Relaxed structures: Im-3m K(110) on Fm-3m TaC(100)

5 cells of K(110) on 10 of TaC(100), with [1-1-3] along [010]; the film is strained by +1.6% and −1.8% in the plane and −0.5% along its normal. The learned potential PET-MAD placed the film on the substrate, for up to three pairs of terminations. DFT then relaxed up to 6 Å on each side of the interface, with the rest of the substrate held and the rest of the film rigid, and the same atoms of each slab alone.

The strained slab of Im-3m K(110) alone (K20), relaxed in r2SCAN+rVV10:
20
Lattice="-6.3008 6.3008 0 -9.4512 -6.3008 0 0 0 25.6" pbc="T T F"
K -5.099 -2.948 7.236
K -9.516 -1.689 7.243
K -13.92 -0.419 7.244
K -2.58 0.828 7.244
K -6.993 2.095 7.239
K -12.647 -2.811 10.947
K -5.713 -0.293 10.946
K -10.13 0.968 10.948
K -7.605 4.746 10.95
K -8.238 -4.07 10.951
K -4.777 -2.809 14.64
K -9.188 -1.549 14.64
K -13.598 -0.288 14.64
K -2.257 0.972 14.64
K -6.667 2.232 14.64
K -8.241 -4.07 18.364
K -12.652 -2.81 18.364
K -5.721 -0.29 18.364
K -10.131 0.97 18.364
K -7.611 4.751 18.364
